Relaxed structures from a DFT study of these cases:
- H2 adsorbed on amorphous Si3N4 with 4.3 NH2 and 4.3 NH per nm², carrying the product of Mo(C6H6)2 → Mo(C6H6)* + C6H6
- the reaction Mo(C6H6)* + H2 → MoH(C6H6·H)* on amorphous Si3N4 with 4.3 NH2 and 4.3 NH per nm², carrying the product of Mo(C6H6)2 → Mo(C6H6)* + C6H6
- the reaction Mo(C6H6)* + H2 → MoH(C6H6)* + H* (with that H on an atom that held the fragment, with further changes of bonds) on amorphous Si3N4 with 4.3 NH2 and 4.3 NH per nm², carrying the product of Mo(C6H6)2 → Mo(C6H6)* + C6H6
- the reaction Mo(C6H6)* + H2 → Mo(H2)* + C6H6 (with the co-reactant's H-H bond parted) on amorphous Si3N4 with 4.3 NH2 and 4.3 NH per nm², carrying the product of Mo(C6H6)2 → Mo(C6H6)* + C6H6

They can include metastable forms and reference structures, such as a clean host or a free molecule. Learned potentials proposed many of the starting structures, and made any amorphous part.

A slab (H30MoN46Si31, net moment 2 μB), relaxed in r2SCAN+rVV10 with the first 39 atoms held:
108
Lattice="10.7284 0 0 0.5929 10.8538 0 0 0 27.5" pbc="T T F"
H 2.188 4.547 6
H 5.754 2.33 6.18
H 10.494 4.26 6.169
H 3.997 7.335 6.398
H 6.981 8.052 6.418
H 3.483 2.948 6.589
H 6.258 10.457 6.727
H 5.228 4.858 6.786
Si 1.007 4.578 6.898
H 1.956 8.568 7.009
H 10.335 1.802 7.178
N 3.734 6.919 7.282
Si 5.192 1.868 7.478
N 3.711 2.662 7.536
N 8.811 6.255 7.483
H 2.967 10.382 7.474
N 5.474 0.144 7.553
H 8.732 0.884 7.606
H 11.187 8.916 7.608
N 0.959 6.191 7.706
Si 7.428 7.49 7.714
N 8.138 0.096 7.828
Si 4.791 5.75 7.882
Si 2.231 7.385 7.867
N 10.335 8.554 8.019
N 1.193 3.546 8.276
Si 10.277 6.88 8.401
N 3.258 10.443 8.433
Si 10.619 2.415 8.501
N 6.178 6.616 8.522
Si 6.696 0.455 8.708
N 6.376 2.136 8.84
Si 2.89 3.427 8.774
Si 9.291 9.658 8.783
Si 8.696 4.95 8.914
N 7.897 8.588 8.904
N 9.094 3.269 8.985
N 3.942 4.813 9.137
N 2.371 7.853 9.543
N 0.533 1.123 9.539
Si 2.257 0.795 9.62
Si 3.486 9.257 9.618
Si 7.492 3.028 9.84
N 9.807 5.969 9.8
N 7.275 4.74 9.886
N 3.044 2.268 10.025
N 4.975 8.621 9.99
Si 6.633 8.921 10.031
Si 6.424 6.195 10.218
N 7.089 10.534 10.339
N 9.632 10.528 10.316
Si 3.901 5.087 10.825
N 3.41 10.536 10.809
Si 10.517 0.282 10.879
Si 1.979 7.012 11.061
N 7.016 7.607 11.105
N 2.276 5.317 11.224
N 5.016 6.269 11.242
N 7.766 2.445 11.456
Si 10.02 5.718 11.467
Si 8.406 10.363 11.508
N 4.609 3.793 11.618
Si 4.719 7.927 11.603
N 0.957 9.676 11.574
Si 3.588 2.48 11.673
N 0.398 7.029 11.822
N 10.471 4.112 11.91
N 3.03 7.946 12.134
N 4.707 1.282 12.244
N 10.485 1.355 12.246
Si 9.406 2.745 12.291
Si 4.381 10.709 12.253
Si 10.624 8.594 12.382
N 8.96 8.879 12.373
Si 6.412 1.787 12.544
H 5.079 4.027 12.488
N 8.662 6.015 12.469
Si 7.906 7.523 12.546
N 5.246 9.27 12.582
N 2.197 2.737 12.694
Si 1.357 4.326 12.652
Si 2.181 9.365 12.754
N 7.345 0.392 12.901
Si 1.247 1.371 13.272
H 8.649 5.434 13.297
N 2.941 10.814 13.297
H 5.74 9.116 13.456
H 7.792 10.665 13.714
N 6.167 2.885 13.83
N 0.962 8.619 13.834
N 8.974 3.05 13.947
Mo 1.301 6.408 14.029
N 7.055 7.674 14.049
H 6.956 3.369 14.233
H 6.396 6.94 14.281
H 9.761 3.47 14.423
H 8.681 2.225 14.459
H 5.388 2.749 14.454
N 1.072 4.268 14.565
H 0.714 9.142 14.666
H 10.498 6.398 14.807
H 7.671 7.805 14.843
N 0.719 1.262 14.902
H 1.859 3.856 15.052
H 0.342 4.439 15.248
H 0.141 1.967 15.324
H 2.414 6.389 15.365
H 1.429 0.948 15.547

A slab (H30MoN46Si31, net moment 2 μB), relaxed in r2SCAN+rVV10 with the first 39 atoms held:
108
Lattice="10.7284 0 0 0.5929 10.8538 0 0 0 27.5" pbc="T T F"
H 2.188 4.547 6
H 5.754 2.33 6.18
H 10.494 4.26 6.169
H 3.997 7.335 6.398
H 6.981 8.052 6.418
H 3.483 2.948 6.589
H 6.258 10.457 6.727
H 5.228 4.858 6.786
Si 1.007 4.578 6.898
H 1.956 8.568 7.009
H 10.335 1.802 7.178
N 3.734 6.919 7.282
Si 5.192 1.868 7.478
N 3.711 2.662 7.536
N 8.811 6.255 7.483
H 2.967 10.382 7.474
N 5.474 0.144 7.553
H 8.732 0.884 7.606
H 11.187 8.916 7.608
N 0.959 6.191 7.706
Si 7.428 7.49 7.714
N 8.138 0.096 7.828
Si 4.791 5.75 7.882
Si 2.231 7.385 7.867
N 10.335 8.554 8.019
N 1.193 3.546 8.276
Si 10.277 6.88 8.401
N 3.258 10.443 8.433
Si 10.619 2.415 8.501
N 6.178 6.616 8.522
Si 6.696 0.455 8.708
N 6.376 2.136 8.84
Si 2.89 3.427 8.774
Si 9.291 9.658 8.783
Si 8.696 4.95 8.914
N 7.897 8.588 8.904
N 9.094 3.269 8.985
N 3.942 4.813 9.137
N 2.371 7.853 9.543
N 0.521 1.115 9.547
Si 2.244 0.791 9.626
Si 3.483 9.258 9.616
Si 7.492 3.027 9.843
N 9.809 5.959 9.802
N 7.277 4.74 9.896
N 3.028 2.267 10.032
N 4.966 8.615 10.005
Si 6.63 8.912 10.035
Si 6.413 6.188 10.217
N 7.083 10.527 10.341
N 9.626 10.509 10.322
Si 3.869 5.094 10.818
N 3.389 10.526 10.817
Si 10.505 0.269 10.891
Si 1.954 7.006 11.008
N 2.228 5.325 11.112
N 7.01 7.593 11.111
N 5.006 6.257 11.245
N 7.759 2.449 11.462
Si 10.057 5.702 11.472
Si 8.399 10.349 11.515
N 4.555 3.798 11.641
Si 4.709 7.912 11.614
N 0.941 9.67 11.608
Si 3.552 2.471 11.691
N 0.404 7.032 11.793
N 10.501 4.104 11.935
N 4.683 1.274 12.244
N 3.001 7.909 12.164
N 10.455 1.337 12.259
Si 9.41 2.751 12.293
Si 4.358 10.699 12.263
Si 10.617 8.564 12.406
N 8.95 8.866 12.392
Si 6.392 1.78 12.546
H 4.985 4.069 12.516
N 8.747 6.048 12.535
Si 7.9 7.509 12.555
N 5.221 9.258 12.593
N 2.16 2.691 12.726
Si 1.413 4.314 12.726
Si 2.153 9.351 12.789
N 7.325 0.384 12.897
H 8.492 5.308 13.177
Si 1.211 1.339 13.283
N 2.922 10.796 13.32
H 5.71 9.109 13.47
H 2.877 4.956 13.563
Mo 1.905 6.397 13.746
H 7.779 10.668 13.72
N 6.141 2.825 13.869
N 8.938 3.064 13.939
N 0.947 8.563 13.86
N 6.993 7.629 14.029
H 6.852 3.437 14.234
H 6.253 6.955 14.193
H 8.512 2.278 14.417
H 5.263 2.839 14.36
H 9.738 3.384 14.468
N 0.799 4.636 14.549
H 10.577 4.924 14.748
H 0.717 9.079 14.701
N 0.664 1.279 14.905
H 7.558 7.688 14.866
H 3.002 6.306 15.077
H 10.648 1.853 15.259
H 1.225 4.27 15.393
H 1.365 1.104 15.608
